Relaxed structures: CdIn4P4Se

Films of CdIn4P4Se with (11-20) faces were cut to different thicknesses. Each has the bulk's composition, and bare surfaces. Indices refer to the conventional cell of the ordered crystal (R3m). The in-plane lattice was held at the bulk's, and all atoms relaxed.

The (11-20) surface of CdIn4P4Se (R3m), 4.2 Å film, relaxed in r2SCAN (VASP):
20
Lattice="17.4402 0.0044 0 -1.0104 7.1937 0 0 0 15.0881" pbc="T T F"
P 11.57 0.213 6.294
P 4.436 1.789 6.252
P 14.617 3.024 6.274
P 7.494 4.596 6.3
Se 0.481 5.902 6.256
In 13.842 0.84 7.234
In 6.703 2.403 7.217
Cd 16.839 3.621 7.205
In 9.764 5.228 7.239
In 2.678 6.812 7.244
In 10.269 1.631 7.849
In 3.184 3.215 7.845
Cd 17.344 0.024 7.883
In 13.336 4.436 7.854
In 6.198 6 7.871
P 8 0.999 8.788
Se 0.986 2.305 8.832
P 11.065 3.81 8.794
P 3.931 5.386 8.836
P 14.112 6.621 8.814

The (11-20) surface of CdIn4P4Se (R3m), 4.2 Å film, relaxed in PBEsol (VASP):
20
Lattice="17.3391 0.0013 0 -1.0058 7.161 0 0 0 15.0881" pbc="T T F"
P 4.411 1.775 6.237
P 11.506 0.213 6.28
P 14.538 3.012 6.26
P 7.452 4.573 6.284
Se 0.468 5.862 6.258
In 13.763 0.841 7.247
In 6.662 2.392 7.229
Cd 16.743 3.598 7.215
In 9.704 5.208 7.251
In 2.658 6.78 7.256
In 10.207 1.627 7.837
In 3.161 3.199 7.832
In 13.26 4.422 7.841
Cd 17.246 0.017 7.873
In 6.159 5.973 7.859
P 7.954 0.992 8.804
Se 0.971 2.282 8.83
P 11.003 3.793 8.808
P 14.035 6.593 8.828
P 3.908 5.356 8.851

The (11-20) surface of CdIn4P4Se (R3m), 6.3 Å film, relaxed in r2SCAN (VASP):
30
Lattice="17.4402 0.0044 0 -1.0104 7.1937 0 0 0 17.1761" pbc="T T F"
P 11.413 0.388 6.294
P 4.331 1.877 6.276
P 14.384 3.259 6.279
P 7.352 4.731 6.282
Se 0.34 6.095 6.277
In 6.753 2.364 6.848
Cd 16.767 3.686 6.808
In 13.83 0.892 6.863
In 9.769 5.223 6.851
In 2.756 6.708 6.851
P 8.004 0.969 8.588
In 10.582 1.294 8.588
Se 0.889 2.425 8.588
In 3.513 2.739 8.588
P 11.021 3.838 8.588
In 13.607 4.147 8.588
P 3.955 5.285 8.588
In 6.535 5.62 8.588
P 14.116 6.691 8.588
Cd -0.791 7.013 8.588
In 13.83 0.892 10.313
In 6.753 2.364 10.328
In 9.769 5.223 10.325
In 2.756 6.708 10.326
Cd 16.767 3.686 10.368
P 11.413 0.388 10.882
P 4.331 1.877 10.9
P 14.384 3.259 10.897
P 7.352 4.731 10.894
Se 0.34 6.095 10.899

The (11-20) surface of CdIn4P4Se (R3m), 6.3 Å film, relaxed in PBEsol (VASP):
30
Lattice="17.3391 0.0013 0 -1.0058 7.161 0 0 0 17.1761" pbc="T T F"
P 11.346 0.392 6.29
P 4.294 1.876 6.273
P 14.3 3.247 6.276
P 7.299 4.718 6.277
Se 0.321 6.068 6.285
Cd 16.665 3.676 6.84
In 13.756 0.885 6.886
In 6.707 2.358 6.871
In 9.708 5.202 6.873
In 2.736 6.68 6.873
P 7.967 0.958 8.588
In 10.537 1.274 8.588
Se 0.873 2.403 8.588
In 3.494 2.71 8.588
P 10.966 3.813 8.588
In 13.54 4.111 8.588
P 3.939 5.249 8.588
In 6.509 5.583 8.588
P 14.052 6.647 8.588
Cd -0.769 6.97 8.588
In 13.756 0.885 10.29
In 6.707 2.358 10.305
Cd 16.665 3.676 10.336
In 9.708 5.202 10.303
In 2.736 6.68 10.303
P 11.346 0.392 10.886
P 4.294 1.876 10.903
P 14.3 3.247 10.9
P 7.299 4.718 10.899
Se 0.321 6.068 10.891

The (11-20) surface of CdIn4P4Se (R3m), 8.4 Å film, relaxed in r2SCAN (VASP):
40
Lattice="17.4402 0.0044 0 -1.0104 7.1937 0 0 0 19.2642" pbc="T T F"
P 4.331 1.88 6.244
Se 0.353 6.084 6.193
P 11.402 0.379 6.274
P 14.393 3.246 6.255
P 7.368 4.726 6.281
Cd 16.745 3.724 6.895
In 13.776 0.926 6.975
In 6.707 2.408 6.968
In 9.747 5.257 6.991
In 2.697 6.768 6.983
Cd -0.882 7.076 8.348
In 3.435 2.847 8.425
In 10.51 1.366 8.453
In 13.574 4.219 8.461
In 6.459 5.7 8.459
P 7.956 1.016 8.647
P 14.068 6.736 8.629
Se 0.844 2.458 8.65
P 11.011 3.872 8.665
P 3.902 5.355 8.669
P 11.516 0.275 10.599
P 4.407 1.758 10.595
P 14.573 3.139 10.635
P 7.451 4.613 10.618
Se 0.339 6.055 10.614
In 14.079 0.622 10.803
In 6.964 2.103 10.805
In 10.004 4.963 10.811
In 2.93 6.443 10.839
Cd -0.376 3.479 10.916
In 10.252 1.66 12.273
In 3.203 3.171 12.282
In 13.27 4.523 12.289
In 6.202 6.004 12.296
Cd 17.251 0.127 12.369
P 7.873 1.129 12.983
P 10.897 3.975 12.99
P 3.826 5.477 13.02
P 13.888 6.843 13.009
Se 0.859 2.487 13.071

The (11-20) surface of CdIn4P4Se (R3m), 8.4 Å film, relaxed in PBEsol (VASP):
40
Lattice="17.3391 0.0013 0 -1.0058 7.161 0 0 0 19.2642" pbc="T T F"
P 4.297 1.875 6.242
Se 0.337 6.056 6.208
P 11.339 0.379 6.276
P 14.31 3.233 6.257
P 7.32 4.709 6.283
Cd 16.641 3.715 6.929
In 13.7 0.924 7.011
In 6.659 2.403 7.003
In 9.685 5.238 7.026
In 2.674 6.743 7.017
In 3.407 2.826 8.424
Cd -0.864 7.04 8.355
In 10.457 1.353 8.456
In 13.506 4.192 8.467
In 6.422 5.668 8.465
P 14.002 6.697 8.643
P 7.916 1.006 8.658
Se 0.823 2.441 8.66
P 10.957 3.847 8.677
P 3.878 5.323 8.686
P 11.46 0.267 10.587
P 4.381 1.743 10.578
P 14.504 3.117 10.621
P 7.413 4.586 10.607
Se 0.32 6.021 10.604
In 14.009 0.612 10.797
In 6.925 2.087 10.799
In 9.954 4.933 10.808
In 2.904 6.407 10.84
Cd -0.361 3.459 10.909
In 10.188 1.657 12.239
In 3.177 3.162 12.247
Cd 17.144 0.135 12.335
In 13.197 4.505 12.253
In 6.156 5.983 12.261
P 7.823 1.129 12.981
P 10.836 3.959 12.988
P 3.794 5.456 13.022
P 13.807 6.813 13.007
Se 0.84 2.475 13.057
